Relaxed point defects in MnNi4 (I4/m)

Each is one defect in a periodic cell, named by the atoms that it adds and removes. Nearby atoms may have rearranged, and its site needn't be the most stable one. Unless it was free, the lattice is the bulk crystal's, which may come from another functional.

One interstitial H atom (HMn8Ni32, net moment 51.5 μB), relaxed in r2SCAN with the lattice free:
41
Lattice="-5.6053 5.5902 0 5.6145 5.5995 0 -0.0139 -16.7846 -7.1206" pbc="T T T"
Ni -2.273 -10.112 -7.118
Ni 1.7 -10.657 -5.354
Ni -0.553 -9.486 -5.353
Mn 2.782 -8.411 -5.354
Ni -5.065 -7.319 -5.352
Ni 0.523 -7.306 -5.351
Ni -1.724 -6.147 -5.352
Ni 3.891 -6.148 -5.365
Ni 1.685 -5.05 -5.358
Mn -2.814 -8.403 -5.349
Ni -0.557 -3.894 -5.347
Mn -0.028 -5.593 -3.567
Ni -2.28 -4.515 -3.567
Ni 3.338 -4.486 -3.567
Ni -4.529 -3.353 -3.567
Ni 1.092 -3.351 -3.567
Ni -1.093 -2.28 -3.567
Ni 4.513 -2.258 -3.567
Ni -3.43 -1.12 -3.567
Ni 2.265 -1.102 -3.567
H -1.792 -0.635 -3.567
Mn 0.043 0.004 -3.567
Ni 0.549 -1.72 -1.782
Ni -1.714 -0.557 -1.768
Ni -3.92 0.54 -1.776
Ni 1.709 0.532 -1.779
Ni -0.544 1.704 -1.78
Ni 5.058 1.706 -1.786
Mn -2.805 2.787 -1.785
Mn 2.791 2.779 -1.779
Ni 0.533 3.883 -1.782
Ni -1.714 5.043 -1.781
Mn -0.007 -0.008 -0.01
Ni 1.087 2.247 -0.005
Ni -1.098 3.332 -0.002
Ni -3.355 4.493 -0.003
Ni 2.254 4.498 -0.01
Mn -0.003 5.587 -0.003
Ni 3.351 6.677 -0.015
Ni 1.091 7.841 -0.007
Ni -1.094 8.927 -0.01

One interstitial N atom (Mn15NNi60, net moment 94.4 μB), relaxed in r2SCAN with the lattice free:
76
Lattice="-2.8045 -8.4136 5.3372 8.4136 -2.8045 5.3372 2.8045 8.4136 5.3372" pbc="T T T"
Ni 0.541 -1.722 1.768
Ni 1.707 0.535 1.764
Ni 1.089 -3.358 3.548
Ni 4.492 -2.294 3.511
Ni 2.248 -1.105 3.54
Ni 3.322 1.105 3.511
Ni 2.258 4.508 3.548
Mn -0.001 -0.017 3.554
Ni 1.093 2.251 3.552
Ni -1.702 -6.162 5.327
Ni 1.707 -5.064 5.327
Ni -0.551 -3.902 5.327
Ni 5.062 -3.919 5.327
Mn 2.801 -2.813 5.327
Ni 6.172 -1.776 5.327
Ni 0.545 -1.726 5.327
Ni 3.84 -0.575 5.327
N 5.606 -0.009 5.327
Ni 1.696 0.535 5.327
Ni 5.04 1.757 5.327
Mn 2.802 2.796 5.327
Ni 3.89 5.052 5.327
Ni 2.248 -6.7 7.092
Mn -0.005 -5.611 7.1
Mn 5.614 -5.616 7.1
Ni 3.346 -4.523 7.101
Ni 1.089 -3.358 7.105
Ni 6.702 -3.367 7.113
Ni 4.492 -2.294 7.142
Ni 2.248 -1.105 7.113
Ni 7.891 -1.124 7.142
Mn -0.001 -0.017 7.1
Ni 3.322 1.105 7.142
Ni 1.093 2.251 7.101
Ni 6.721 2.275 7.142
Ni 4.511 3.349 7.113
Ni 2.258 4.508 7.105
Mn 5.599 5.598 7.1
Mn 5.606 -0.009 7.222
Mn 2.802 -8.423 8.769
Ni 3.917 -6.139 8.848
Ni 6.16 -7.327 8.877
Ni 1.706 -5.065 8.877
Ni 7.319 -5.074 8.886
Ni 5.062 -3.909 8.889
Mn 2.794 -2.816 8.891
Ni 0.541 -1.722 8.886
Ni 6.16 -1.732 8.898
Ni 3.883 -0.563 8.898
Ni 1.707 0.535 8.889
Ni 7.329 0.544 8.898
Ni 5.053 1.714 8.898
Mn 2.8 2.803 8.891
Mn 8.418 2.797 8.891
Ni 6.151 3.89 8.889
Ni 4.568 -7.857 10.664
Mn 5.607 -5.619 10.664
Ni 3.346 -4.513 10.664
Ni 6.701 -3.368 10.664
Ni 4.512 -2.271 10.664
Ni 2.247 -1.104 10.664
Ni 7.868 -1.104 10.664
Mn -0.003 -0.01 10.664
Mn 5.606 -0.009 10.664
Ni 3.344 1.085 10.664
Ni 8.965 1.086 10.664
Ni 6.701 2.253 10.664
Ni 10.127 3.343 10.664
Ni 7.319 -5.074 12.442
Ni 5.062 -3.909 12.438
Ni 6.16 -1.732 12.43
Ni 3.883 -0.563 12.43
Ni 7.329 0.544 12.43
Ni 6.16 -7.327 12.451
Ni 6.702 -3.367 14.214
Ni 7.891 -1.124 14.185

One interstitial B atom (BMn15Ni60, net moment 94.5 μB), relaxed in r2SCAN with the lattice free:
76
Lattice="-2.811 -8.4065 5.3401 8.4315 -2.8017 5.3401 2.811 8.4065 5.3401" pbc="T T T"
Ni 0.537 -1.721 1.779
Ni 1.716 0.543 1.777
Ni 1.078 -3.357 3.542
Ni 4.5 -2.273 3.45
Ni 2.235 -1.09 3.545
Ni 3.334 1.102 3.534
Ni 1.091 2.268 3.565
Ni 2.252 4.507 3.564
Ni -1.729 -6.152 5.337
Ni 1.702 -5.089 5.337
Ni 5.073 -3.972 5.337
Ni -0.548 -3.894 5.337
Mn 2.694 -2.844 5.337
B 4.66 -2.101 5.337
Ni 0.522 -1.703 5.337
Ni 6.442 -1.641 5.337
Ni 3.82 -0.424 5.337
Ni 1.654 0.565 5.337
Ni 5.081 1.721 5.337
Mn 2.808 2.791 5.337
Ni 3.89 5.047 5.337
Ni 2.253 -6.707 7.122
Mn -0.012 -5.604 7.112
Mn 5.614 -5.604 7.128
Ni 3.337 -4.53 7.128
Ni 1.078 -3.357 7.131
Ni 6.743 -3.352 7.133
Ni 2.235 -1.09 7.128
Mn 5.621 -0.004 7.107
Ni 3.334 1.102 7.139
Ni 1.091 2.268 7.108
Ni 6.711 2.26 7.114
Ni 4.515 3.338 7.114
Ni 2.252 4.507 7.109
Mn 5.597 5.591 7.102
Ni 4.5 -2.273 7.223
Ni 7.921 -1.08 7.151
Mn 2.81 -8.411 8.906
Ni 6.17 -7.306 8.894
Ni 3.9 -6.147 8.899
Ni 1.704 -5.068 8.899
Ni 7.332 -5.061 8.896
Ni 5.072 -3.909 8.913
Mn 2.786 -2.816 8.912
Mn 8.426 -2.801 8.897
Ni 0.537 -1.721 8.894
Ni 6.178 -1.706 8.905
Ni 3.898 -0.545 8.901
Ni 1.716 0.543 8.896
Ni 7.326 0.551 8.897
Ni 5.064 1.699 8.892
Mn 2.799 2.803 8.901
Mn 8.425 2.802 8.886
Ni 6.148 3.877 8.885
Ni 4.544 -7.819 10.677
Mn 5.626 -5.599 10.677
Ni 3.354 -4.516 10.677
Ni 6.714 -3.344 10.677
Ni 4.526 -2.258 10.677
Ni 2.276 -1.109 10.677
Ni 7.871 -1.08 10.677
Mn 0.058 -0.046 10.677
Mn 5.61 0.004 10.677
Ni 3.346 1.086 10.677
Ni 8.968 1.101 10.677
Ni 6.7 2.245 10.677
Ni 10.136 3.343 10.677
Ni 5.072 -3.909 12.44
Ni 6.178 -1.706 12.448
Ni 6.17 -7.306 12.46
Ni 7.332 -5.061 12.457
Mn 8.426 -2.801 12.456
Ni 3.898 -0.545 12.452
Ni 7.326 0.551 12.457
Ni 6.743 -3.352 14.22
Ni 7.921 -1.08 14.203

One interstitial C atom (CMn15Ni60, net moment 94.2 μB), relaxed in r2SCAN with the lattice free:
76
Lattice="-2.7998 -8.4218 5.3376 8.4113 -2.8113 5.3376 -8.4113 2.8113 5.3375" pbc="T T T"
Ni 0.56 -1.722 1.778
Ni -1.7 -0.561 1.777
Ni -2.241 -4.497 3.549
Ni 1.108 -3.36 3.549
Ni -1.076 -2.264 3.549
Ni 4.452 -2.27 3.549
Ni -3.337 -1.094 3.549
Ni 2.254 -1.091 3.549
Ni -1.702 -6.15 5.342
Ni 1.715 -5.069 5.321
Ni -3.883 -5.038 5.345
Ni -0.532 -3.905 5.324
Mn -2.792 -2.812 5.322
Mn 2.814 -2.812 5.337
Ni -5.058 -1.717 5.326
Ni 0.56 -1.722 5.319
Ni -1.7 -0.561 5.32
Ni -3.896 0.542 5.315
Ni -6.133 1.707 5.326
Ni 5.057 -3.956 5.362
Mn -8.373 2.789 5.354
Ni -1.086 -7.874 7.112
Ni -3.339 -6.705 7.11
Ni 2.259 -6.702 7.091
Mn -5.608 -5.606 7.114
Mn 0.006 -5.613 7.106
Mn 5.619 -5.623 7.112
Ni -2.249 -4.521 7.113
Ni 3.353 -4.528 7.109
Ni -4.515 -3.352 7.109
Ni 1.106 -3.362 7.106
Ni -6.697 -2.258 7.114
Ni -1.077 -2.289 7.088
Ni 4.515 -2.269 7.12
Ni -3.354 -1.145 7.073
Ni 2.278 -1.104 7.108
Mn -5.597 -0.001 7.097
Mn 0.038 -0.023 7.081
Mn -2.79 -8.421 8.886
Mn 2.773 -8.309 8.886
Ni -5.048 -7.331 8.886
Ni 0.532 -7.322 8.886
Ni -7.309 -6.163 8.886
Ni -1.707 -6.157 8.886
Ni 3.911 -6.146 8.886
Ni -3.9 -5.076 8.886
Ni 1.718 -5.077 8.886
Ni -6.156 -3.898 8.886
Ni -0.535 -3.897 8.886
Mn -8.415 -2.809 8.886
Mn -2.819 -2.832 8.886
Mn 2.817 -2.819 8.886
Ni -5.06 -1.709 8.886
Ni 0.582 -1.731 8.886
Ni -1.636 -0.7 8.886
Ni 3.359 -10.138 10.73
Ni 1.083 -8.953 10.679
Ni -1.086 -7.874 10.66
Ni -3.339 -6.705 10.662
Ni 2.259 -6.702 10.681
Mn -5.608 -5.606 10.658
Mn 0.006 -5.613 10.666
Ni -7.867 -4.517 10.661
Ni -2.249 -4.521 10.66
Ni -4.515 -3.352 10.663
Ni 1.106 -3.362 10.666
Ni -1.077 -2.289 10.684
Ni -5.052 -7.326 12.38
Ni 0.544 -7.329 12.449
Ni -7.329 -6.141 12.431
Ni -1.702 -6.15 12.43
Ni -3.883 -5.038 12.427
Ni -0.532 -3.905 12.449
Ni -1.078 -7.892 14.224
C -4.974 -7.398 14.224
Ni -3.283 -6.685 14.224

One interstitial F atom (FMn15Ni60, net moment 97.4 μB), relaxed in r2SCAN with the lattice free:
76
Lattice="-8.4448 2.8173 -5.3599 -8.4444 2.8295 5.3657 2.8024 8.4382 5.3723" pbc="T T T"
Ni -6.733 3.388 -3.574
Ni -9.025 4.528 -3.563
Mn -8.463 2.83 -1.791
Ni -10.734 3.926 -1.8
Ni -5.069 3.928 -1.813
Ni -12.999 5.099 -1.785
Ni -7.353 5.097 -1.801
Ni -9.55 6.199 -1.802
Ni -6.159 7.32 -1.757
Ni -6.698 3.392 -0.064
Ni -9.017 4.597 -0.062
Mn -0.009 0.03 0.026
Ni -4.552 2.29 -0.003
Ni -3.367 4.527 -0.007
Mn -11.285 5.646 -0.014
Mn -5.625 5.631 -0.004
Ni -13.537 6.756 0.006
Ni -7.896 6.75 -0.013
Ni -10.168 7.894 0
Ni -6.747 9.003 0.041
Ni -2.31 1.164 0.081
Ni -4.517 7.844 0.06
Mn -8.358 3.01 1.616
Mn -2.842 2.851 1.809
Ni -10.739 3.948 1.753
Ni -5.104 3.912 1.779
Ni -12.98 5.114 1.794
Ni -1.715 5.088 1.784
Ni -7.334 5.154 1.765
Ni -9.556 6.179 1.772
Ni -3.899 6.153 1.793
Ni -11.821 7.356 1.778
Ni -6.17 7.359 1.791
Mn -8.456 8.435 1.791
Mn -2.817 8.435 1.786
Mn -14.086 8.481 1.78
Ni -10.729 9.531 1.789
Ni -5.084 9.555 1.789
Ni -7.368 10.708 1.793
Mn -5.627 5.61 3.542
Ni -6.727 3.382 3.582
Ni -3.366 4.542 3.58
Ni -8.991 4.568 3.576
Mn -11.26 5.627 3.572
Mn -0.014 5.629 3.582
Ni -7.905 6.725 3.558
Ni -2.273 6.727 3.584
Ni -10.19 7.888 3.551
Ni -4.526 7.893 3.552
Ni -12.36 8.997 3.574
Ni -6.729 8.992 3.568
Ni -1.233 9.053 3.589
Ni -8.986 10.154 3.559
Ni -3.398 10.181 3.566
Mn -11.19 11.22 3.588
Ni 0.824 8.087 3.746
Ni -13.267 12.265 3.78
Ni -7.358 5.089 5.348
Ni -6.149 7.285 5.259
Mn -8.51 8.426 5.294
Ni -5.087 9.533 5.329
Ni -7.372 10.702 5.339
Ni -9.562 6.178 5.357
Ni -3.912 6.175 5.351
Ni -0.622 7.345 5.419
Mn -2.853 8.454 5.374
Ni -10.721 9.535 5.365
Ni -9.538 11.804 5.374
Ni -11.77 13.003 5.422
Ni -6.818 8.728 6.906
Ni -7.941 6.686 7.137
Ni -4.505 7.878 7.151
Ni -1.122 9.003 7.159
Ni -9.031 10.175 7.159
Ni -3.362 10.161 7.158
F -6.285 10.061 8.113
